Relaxed point defects in Ba2Ti11O24 (P-1)

Each is one defect in a periodic cell, named by the atoms that it adds and removes. Nearby atoms may have rearranged, and its site needn't be the most stable one. Unless it was free, the lattice is the bulk crystal's, which may come from another functional.

Ti in place of one O atom (Ba4O47Ti23, charge +2), loosely relaxed in r2SCAN:
74
Lattice="-6.9002 7.6036 0.2035 -0.1335 -7.0175 7.6675 7.926 0.6754 7.6859" pbc="T T T"
O -0.55 0.994 1.58
O -2.36 2.945 2.212
Ti -3.815 6.56 2.362
Ti -1.476 -0.356 2.636
O -4.786 5.061 3.047
O -2.162 5.782 3.025
Ti -0.995 2.51 3.633
O -0.218 -1.121 3.676
O 2.417 -0.175 3.695
O -2.023 0.826 4.132
O 0.597 1.708 4.217
Ti 1.407 -1.809 4.317
O -4.372 2.381 5.056
O -1.766 3.183 5.068
O 0.539 -3.272 5.158
Ti 1.878 1.044 5.299
O 1.214 4.393 5.318
Ba -1.801 -1.992 5.687
Ba -1.336 5.724 5.666
Ti -2.736 1.611 5.771
O -4.033 5.231 5.832
O 3.637 0.226 6.121
O 1.029 -0.497 6.205
Ti 2.711 3.704 6.183
Ti 1.766 -3.974 6.308
O -3.867 0.141 6.252
O 6.271 1.222 6.886
O 1.477 2.21 6.905
O -1.278 1.254 7.028
O -6.069 1.954 6.98
Ti 2.574 -1.313 7.199
O 4.282 2.864 7.176
Ti -4.721 -1.325 7.312
O -3.402 2.778 7.351
O -1.305 -3.615 7.74
O -0.931 4.125 7.699
O 1.644 -2.817 7.77
Ti 0.394 0.687 7.814
O 2.282 4.712 7.844
Ti 1.008 8.161 7.922
Ti 0.717 3.612 8.13
Ti 5.766 2.551 8.24
O -3.284 -1.687 8.342
O 4.146 -1.57 8.262
Ti -2.019 2.381 8.473
O 6.862 -0.827 8.633
O 2.11 0.09 8.605
O -0.572 -0.792 8.731
O -5.361 -0.111 8.691
Ti -1.486 -2.484 9.196
Ti 5.647 -2.271 9.159
O 4.758 1.086 9.378
O -2.787 1.035 9.493
O 4.871 -3.989 9.772
Ba 2.072 -4.402 9.891
Ti 3.505 -0.288 9.858
O 0.408 4.198 9.915
Ba 3.051 3.233 10.188
O -0.239 -3.125 10.371
Ti -1.054 0.151 10.367
O 2.597 -1.875 10.55
O 5.213 -1.179 10.623
Ti -0.517 3.051 11.299
O 0.282 -0.446 11.439
O 2.899 0.469 11.478
O -1.491 1.445 11.843
O 1.104 2.344 11.869
Ti 1.857 -1.208 12.027
O 3.097 -4.606 12.481
O 5.692 -3.808 12.537
Ti 2.303 1.617 13.036
Ti 4.684 -5.402 13.269
O 3.423 -1.688 13.327
O 1.467 0.123 13.995

Ti in place of one O atom (Ba4O47Ti23, charge +4), loosely relaxed in r2SCAN:
74
Lattice="-6.9002 7.6036 0.2035 -0.1335 -7.0175 7.6675 7.926 0.6754 7.6859" pbc="T T T"
Ti -2.162 1.997 0.566
O -0.613 1.022 1.572
O -2.429 2.984 2.198
Ti -3.747 6.575 2.356
Ti -1.481 -0.368 2.632
O -4.745 5.056 2.981
O -2.129 5.839 3.041
O -0.195 -1.111 3.625
Ti -1.014 2.501 3.571
O 2.422 -0.193 3.691
O -1.986 0.805 4.117
Ti 1.429 -1.848 4.233
O 0.604 1.724 4.155
O -4.319 2.376 4.99
O -1.736 3.164 5.045
O 0.548 -3.279 5.113
Ti 1.891 1.05 5.199
O 1.155 4.496 5.395
Ti -2.679 1.646 5.734
Ti 4.791 1.61 5.668
Ba -1.342 5.647 5.738
O -4.04 5.247 5.803
Ba -1.575 -1.78 5.856
O -3.804 0.076 6.146
O 3.636 0.288 6.08
O 1.017 -0.428 6.219
Ti -5.089 3.632 6.407
Ti 2.449 3.661 6.413
O 6.277 1.302 6.84
O 1.488 2.054 6.867
O -1.257 1.272 7.04
O -6.021 1.948 6.959
Ti 2.59 -1.368 7.235
O 4.259 2.878 7.155
O -3.355 2.772 7.326
Ti -4.681 -1.18 7.381
O 1.636 -2.85 7.719
O 2.511 4.895 7.72
O -1.301 -3.557 7.762
Ti 0.473 0.68 7.81
O -0.938 4.061 7.879
O 4.12 -1.546 8.289
O -3.205 -1.563 8.365
Ti -1.893 2.512 8.384
O 6.854 -0.766 8.586
O 2.083 0.005 8.629
O -0.563 -0.741 8.734
O -5.355 -0.024 8.688
Ti 5.945 -2.338 9.035
Ti -1.485 -2.399 9.248
O 4.708 1.043 9.399
O -0.195 1.792 9.435
O -2.772 1.082 9.512
Ba 1.823 -4.719 9.554
Ti 3.576 -0.31 9.801
O 4.682 -3.924 9.918
Ba 2.793 3.29 9.915
O 0.316 4.437 10.283
O -0.243 -3.115 10.37
Ti -1.105 0.328 10.354
O 2.62 -2.058 10.705
O 5.147 -1.277 10.698
Ti -0.362 3.062 11.296
Ti 4.098 -2.984 11.435
O 0.164 -0.43 11.455
O 2.849 0.391 11.467
O -1.498 1.521 11.903
O 1.146 2.369 11.926
Ti 1.669 -1.149 12.06
O 3.089 -4.437 12.378
O 5.603 -3.576 12.444
Ti 2.451 1.572 12.956
O 1.522 0.123 13.921
Ti 0.867 1.215 15.475

Ti in place of one O atom (Ba4O47Ti23, charge +6), loosely relaxed in r2SCAN:
74
Lattice="-6.9002 7.6036 0.2035 -0.1335 -7.0175 7.6675 7.926 0.6754 7.6859" pbc="T T T"
Ti -2.199 1.976 0.641
O -0.595 1.082 1.691
O -2.394 3.028 2.28
Ti -3.805 6.524 2.275
Ti -1.418 -0.363 2.643
O -4.757 5.014 2.955
O -2.153 5.861 3.063
Ti -1.005 2.446 3.622
O -0.17 -1.08 3.696
O 2.388 -0.222 3.719
Ti 1.432 -1.935 4.234
O -1.969 0.878 4.176
O 0.648 1.803 4.209
O -4.405 2.346 5.041
O 0.502 -3.302 5.13
O -1.734 3.241 5.053
Ti 1.877 0.892 5.188
O 1.107 4.465 5.483
O 2.801 -2.349 5.645
Ti -2.707 1.812 5.739
Ti 4.797 1.628 5.752
Ba -1.484 -1.675 5.946
Ba -1.397 5.755 5.912
O 3.605 0.311 6.115
O -3.772 0.119 6.17
O 0.992 -0.377 6.293
Ti 2.494 3.494 6.266
Ti -5.176 3.593 6.465
O 6.236 1.329 6.935
O 1.498 2.098 6.953
Ti -4.602 -1.119 7.096
O -1.272 1.336 7.078
O -6.077 2.019 7.13
Ti 2.546 -1.402 7.301
O 4.148 2.903 7.318
O -3.358 2.834 7.352
O -1.359 -3.53 7.818
O 1.579 -2.854 7.781
Ti -6.98 0.578 7.859
Ti 0.425 0.71 7.934
O -0.921 4.075 7.954
O 4.104 -1.532 8.342
O -3.308 -1.64 8.392
Ti -1.895 2.518 8.413
O 6.838 -0.743 8.711
O -5.328 -0.074 8.67
O 2.052 0.014 8.68
O -0.608 -0.729 8.754
Ti 5.908 -2.364 9.118
Ti -1.628 -2.375 9.234
O 4.755 1.08 9.408
O -2.803 1.1 9.534
O -0.219 1.794 9.47
Ba 1.921 -4.773 9.582
Ti 3.567 -0.232 9.802
Ba 2.765 3.21 10.004
O 4.741 -3.782 10.086
O 0.342 4.469 10.355
O -0.182 -3.003 10.45
Ti -1.191 0.374 10.451
O 2.642 -2.1 10.678
O 5.119 -1.203 10.851
O 2.888 0.584 11.346
Ti -0.447 3.157 11.371
Ti 0.98 -1.92 11.453
O 0.174 -0.353 11.521
Ti 4.174 -2.641 11.639
O -1.571 1.547 11.962
O 1.03 2.373 12.03
O 3.022 -4.43 12.486
O 5.552 -3.582 12.572
Ti 2.354 1.453 12.825
O 3.541 -1.905 13.495
O 1.55 0.153 14.091

Ti in place of one O atom (Ba4O47Ti23, charge -2), loosely relaxed in r2SCAN:
74
Lattice="-6.9002 7.6036 0.2035 -0.1335 -7.0175 7.6675 7.926 0.6754 7.6859" pbc="T T T"
O -0.571 1.028 1.565
O -2.368 2.925 2.243
Ti -3.728 6.703 2.36
Ti -1.514 -0.394 2.58
O -4.788 5.26 3.041
O -2.152 5.819 3.016
Ti -0.991 2.442 3.629
O -0.213 -1.087 3.659
O 2.494 -0.042 3.7
O -2.019 0.816 4.076
O 0.621 1.745 4.235
Ti 1.392 -1.702 4.364
O -4.453 2.386 4.931
O 3.167 2.521 4.969
O -1.789 3.188 5.027
O 0.566 -3.225 5.096
Ti 1.914 1.093 5.35
O 1.128 4.396 5.366
Ba -1.873 -1.987 5.657
Ba -1.295 5.727 5.683
Ti -2.802 1.665 5.781
O -3.993 5.235 5.818
O 1.04 -0.554 6.064
O -3.97 0.177 6.161
O 3.573 0.256 6.217
Ti -5.058 3.683 6.477
Ti 2.421 3.732 6.492
O -6.137 2.006 6.836
O -1.406 1.092 6.881
O 6.204 1.275 6.914
O 1.399 2.08 7.057
Ti 2.62 -1.229 7.235
Ti -4.792 -1.3 7.335
O -3.422 2.748 7.287
O 4.14 2.912 7.362
Ti 0.207 0.437 7.638
O -1.403 -3.575 7.727
O 1.65 -2.825 7.739
O -0.996 4.09 7.72
O 2.248 4.918 7.918
Ti 5.716 2.61 8.248
O 4.169 -1.557 8.26
O -3.33 -1.626 8.361
Ti -1.79 2.464 8.397
O -0.651 -0.926 8.629
O 6.906 -0.812 8.585
O -5.351 0.055 8.666
O 2.033 0.117 8.675
Ti 1.019 1.986 9.184
Ti -0.978 5.173 9.192
Ti -1.519 -2.445 9.278
O 4.728 1.049 9.387
O -2.714 1.085 9.434
O 4.853 -3.972 9.807
Ti 3.59 -0.387 9.813
Ba 2.135 -4.441 9.859
O 0.402 4.011 9.925
Ba 3.086 3.628 10.128
O -0.226 -3.181 10.338
Ti -0.952 0.284 10.336
O 2.608 -1.981 10.551
O 5.276 -1.224 10.565
Ti -0.63 3.034 11.255
O 0.304 -0.527 11.399
O 1.117 2.12 11.41
O 2.93 0.327 11.522
Ti 1.892 -1.299 12.02
O -1.569 1.385 11.951
O 5.701 -3.826 12.624
Ti 2.312 1.587 12.873
Ti 4.658 -5.316 13.273
O 3.344 -1.74 13.415
O 1.408 0.192 13.961
Ti 0.905 1.271 15.527

Ti in place of one O atom (Ba4O47Ti23, charge +3, atomic moments summing to 0.8 μB), loosely relaxed in r2SCAN:
74
Lattice="-6.9002 7.6036 0.2035 -0.1335 -7.0175 7.6675 7.926 0.6754 7.6859" pbc="T T T"
O -0.555 0.993 1.578
O -2.359 2.954 2.216
Ti -3.822 6.558 2.36
Ti -1.48 -0.359 2.631
O -4.783 5.065 3.032
O -2.161 5.797 3.038
Ti -0.99 2.508 3.635
O -0.218 -1.122 3.672
O 2.414 -0.177 3.698
O -2.02 0.826 4.133
O 0.604 1.709 4.21
Ti 1.396 -1.832 4.307
O 0.528 -3.282 5.142
O -4.372 2.378 5.063
O -1.761 3.176 5.075
Ti 1.896 1.025 5.255
O 1.236 4.386 5.314
Ba -1.799 -1.985 5.687
Ba -1.329 5.706 5.685
Ti -2.729 1.616 5.755
O -4.047 5.232 5.824
O 3.645 0.218 6.108
O 1.029 -0.467 6.191
Ti 2.753 3.734 6.162
Ti 1.75 -3.976 6.307
O -3.865 0.138 6.263
O 6.268 1.221 6.887
O 1.463 2.199 6.914
O -1.29 1.252 7.043
O -6.075 1.955 6.982
Ti 2.598 -1.322 7.199
O 4.291 2.859 7.172
Ti -4.704 -1.282 7.31
O -3.41 2.796 7.356
O -0.925 4.103 7.698
O -1.302 -3.608 7.751
O 1.63 -2.803 7.759
Ti 0.395 0.624 7.795
O 2.287 4.676 7.832
Ti 0.999 8.157 7.918
Ti 0.728 3.597 8.117
Ti 5.771 2.555 8.249
O 4.153 -1.584 8.253
O -3.284 -1.675 8.355
Ti -2.038 2.388 8.46
O 6.864 -0.832 8.629
O 2.111 0.064 8.593
O -5.36 -0.107 8.691
O -0.572 -0.759 8.754
Ti -1.494 -2.491 9.209
Ti 5.654 -2.28 9.156
O 4.756 1.085 9.38
O -2.775 1.037 9.495
O 4.876 -3.989 9.774
Ba 2.067 -4.377 9.886
Ti 3.507 -0.29 9.861
O 0.413 4.18 9.9
Ba 3.051 3.224 10.194
O -0.245 -3.113 10.383
Ti -1.07 0.162 10.398
O 2.597 -1.871 10.552
O 5.213 -1.186 10.615
Ti -0.529 3.074 11.316
O 0.271 -0.441 11.455
O 2.893 0.471 11.477
O -1.495 1.465 11.843
O 1.09 2.348 11.876
Ti 1.85 -1.2 12.022
O 3.078 -4.609 12.499
O 5.68 -3.795 12.55
Ti 2.294 1.625 13.03
Ti 4.691 -5.411 13.291
O 3.438 -1.685 13.334
O 1.474 0.124 13.998

Ti in place of one O atom (Ba4O47Ti23, charge +5, atomic moments summing to 0.9 μB), loosely relaxed in r2SCAN:
74
Lattice="-6.9002 7.6036 0.2035 -0.1335 -7.0175 7.6675 7.926 0.6754 7.6859" pbc="T T T"
Ti -2.201 1.971 0.641
O -0.616 1.076 1.69
O -2.405 3.015 2.279
Ti -3.817 6.533 2.314
Ti -1.458 -0.401 2.65
O -4.766 5.023 2.995
O -2.157 5.852 3.075
Ti -1.024 2.425 3.608
O -0.185 -1.082 3.695
O 2.388 -0.21 3.725
O -1.979 0.865 4.184
O 0.645 1.804 4.204
Ti 1.43 -1.897 4.269
O -4.4 2.351 5.049
O -1.731 3.235 5.045
O 0.503 -3.28 5.154
Ti 1.878 0.951 5.225
O 1.121 4.474 5.459
O 2.811 -2.346 5.656
Ti 4.814 1.633 5.725
Ti -2.696 1.81 5.764
Ba -1.516 -1.684 5.925
Ba -1.392 5.762 5.906
O 3.609 0.331 6.108
O -3.776 0.141 6.198
O 0.994 -0.395 6.274
Ti 2.522 3.55 6.275
Ti -5.177 3.589 6.471
O 6.239 1.329 6.93
O 1.491 2.075 6.939
Ti -4.609 -1.111 7.121
O -1.264 1.335 7.083
O -6.075 2.02 7.126
Ti 2.544 -1.406 7.311
O 4.149 2.906 7.306
O -3.346 2.836 7.363
O -1.374 -3.529 7.814
O 1.587 -2.866 7.792
Ti -6.99 0.575 7.886
Ti 0.45 0.733 7.891
O -0.904 4.083 7.927
O 4.11 -1.535 8.315
O -3.331 -1.652 8.414
Ti -1.878 2.55 8.441
O 6.844 -0.742 8.698
O -5.337 -0.052 8.702
O 2.037 -0.005 8.682
O -0.63 -0.746 8.76
Ti 5.892 -2.371 9.122
Ti -1.632 -2.358 9.225
O 4.733 1.081 9.4
O -2.8 1.088 9.537
O -0.21 1.787 9.465
Ba 1.931 -4.789 9.586
Ti 3.575 -0.254 9.828
O 4.778 -3.832 10.011
Ba 2.783 3.22 10.022
O 0.356 4.473 10.338
O -0.194 -3.023 10.438
Ti -1.187 0.36 10.423
O 2.631 -2.096 10.655
O 5.116 -1.207 10.789
Ti -0.447 3.155 11.333
Ti 0.971 -1.93 11.42
O 2.897 0.586 11.36
O 0.177 -0.357 11.507
Ti 4.086 -2.714 11.737
O -1.559 1.533 11.957
O 1.039 2.377 12.015
O 3.055 -4.415 12.442
O 5.585 -3.595 12.555
Ti 2.352 1.463 12.84
O 3.594 -1.846 13.51
O 1.547 0.158 14.106

Ti in place of one O atom (Ba4O47Ti23, charge -1, atomic moments summing to 0.9 μB), loosely relaxed in r2SCAN:
74
Lattice="-6.9002 7.6036 0.2035 -0.1335 -7.0175 7.6675 7.926 0.6754 7.6859" pbc="T T T"
O -0.569 1.028 1.562
O -2.361 2.926 2.241
Ti -3.73 6.708 2.358
Ti -1.5 -0.392 2.575
O -2.154 5.821 3.009
O -4.795 5.275 3.05
Ti -0.992 2.45 3.634
O -0.219 -1.076 3.679
O 2.485 -0.038 3.706
O -2.024 0.821 4.081
O 0.617 1.743 4.244
Ti 1.387 -1.693 4.37
O -4.453 2.386 4.939
O 3.161 2.509 4.97
O -1.798 3.186 5.029
O 0.566 -3.22 5.102
Ti 1.916 1.094 5.337
O 1.132 4.387 5.354
Ba -1.896 -2.017 5.636
Ba -1.285 5.722 5.678
Ti -2.815 1.65 5.756
O -3.993 5.24 5.827
O 1.07 -0.53 6.094
O -3.972 0.168 6.152
O 3.589 0.249 6.196
Ti -5.069 3.681 6.483
Ti 2.428 3.748 6.489
O -6.144 2.004 6.834
O -1.421 1.106 6.894
O 6.205 1.27 6.916
O 1.404 2.086 7.051
Ti 2.642 -1.253 7.234
Ti -4.789 -1.298 7.336
O -3.425 2.75 7.286
O 4.153 2.907 7.343
Ti 0.167 0.438 7.637
O -1.396 -3.579 7.727
O 1.646 -2.822 7.742
O -0.993 4.091 7.721
O 2.249 4.907 7.915
Ti 5.717 2.604 8.248
O 4.16 -1.559 8.261
O -3.333 -1.63 8.36
Ti -1.819 2.482 8.389
O -0.657 -0.917 8.636
O 6.915 -0.811 8.59
O -5.348 0.054 8.661
O 2.056 0.105 8.674
Ti 1.01 1.977 9.189
Ti -0.952 5.166 9.196
Ti -1.52 -2.46 9.268
O -2.722 1.09 9.443
O 4.733 1.052 9.396
O 4.856 -3.977 9.799
Ti 3.602 -0.382 9.833
Ba 2.128 -4.434 9.863
O 0.411 4.013 9.928
Ba 3.101 3.644 10.141
O -0.229 -3.172 10.344
Ti -0.958 0.276 10.333
O 2.617 -1.979 10.554
O 5.278 -1.225 10.555
Ti -0.627 3.022 11.257
O 0.306 -0.518 11.396
O 1.12 2.135 11.424
O 2.932 0.335 11.508
O -1.561 1.388 11.945
Ti 1.887 -1.301 12.015
O 5.695 -3.835 12.612
Ti 2.3 1.587 12.87
Ti 4.658 -5.329 13.285
O 3.337 -1.739 13.409
O 1.408 0.191 13.96
Ti 0.908 1.27 15.521

Ti in place of one Ba atom (Ba3O48Ti23, charge +2), relaxed in r2SCAN:
74
Lattice="-6.9002 7.6036 0.2035 -0.1335 -7.0175 7.6675 7.926 0.6754 7.6859" pbc="T T T"
O -0.621 1.042 1.532
O -2.4 3.009 2.203
Ti -3.812 6.654 2.316
Ti -1.404 -0.457 2.581
O -4.692 5.067 3.139
Ti -1.031 2.446 3.459
O -0.13 -1.135 3.66
O 0.916 1.997 3.65
O 2.465 -0.213 3.76
O -1.867 0.819 4.067
Ti 1.445 -1.887 4.407
O -1.643 3.146 4.939
Ti 1.939 1.138 4.998
O -4.35 2.421 5.017
O 1.143 4.42 5.251
O 0.591 -3.233 5.393
Ba -1.853 -1.977 5.573
Ti -2.703 1.616 5.722
Ba -1.284 5.605 5.698
O 2.834 -2.37 5.905
O 1.073 -0.353 6.142
O 3.676 0.291 6.061
O -3.812 0.149 6.154
Ti 2.464 3.732 6.379
Ti 1.84 -4.069 6.495
O 1.419 2.087 6.721
O 6.239 1.318 6.861
O -6.061 1.917 6.902
O -1.252 1.251 6.974
Ti 2.842 -0.92 7.099
O -3.276 2.764 7.225
O 4.186 2.904 7.207
Ti -4.804 -1.314 7.254
O -1.421 -3.534 7.689
Ti 7.901 0.64 7.709
Ti 0.417 0.721 7.695
O -0.916 4.067 7.822
O 2.28 4.847 7.821
Ti 5.69 2.601 8.222
O 1.681 -3.608 8.342
O -3.308 -1.606 8.338
O 4.158 -1.478 8.272
Ti -1.927 2.533 8.459
O 6.885 -0.757 8.575
O 2.097 0.081 8.579
O -0.584 -0.78 8.652
O -5.387 -0.086 8.677
Ti 5.85 -2.441 9.053
Ti -1.657 -2.339 9.061
O -0.192 1.74 9.337
O 4.695 1.14 9.362
O -2.764 1.031 9.471
O 4.84 -3.964 9.801
Ti 3.633 -0.263 9.824
Ba 2.776 3.347 9.958
Ti 1.501 -3.554 10.117
O -0.224 -3.017 10.227
Ti -1.035 0.249 10.339
O 0.316 4.521 10.338
O 2.45 -2.035 10.553
O 5.204 -1.107 10.595
O -2.263 -1.175 10.651
Ti -0.483 3.114 11.224
O 0.256 -0.451 11.431
O 2.89 0.406 11.446
O 1.107 2.354 11.826
O -1.524 1.462 11.863
Ti 1.829 -1.159 12.093
O 3.058 -4.514 12.501
O 5.706 -3.777 12.528
Ti 2.359 1.66 12.935
Ti 4.752 -5.234 13.19
O 3.352 -1.729 13.336
O 1.5 0.145 13.929
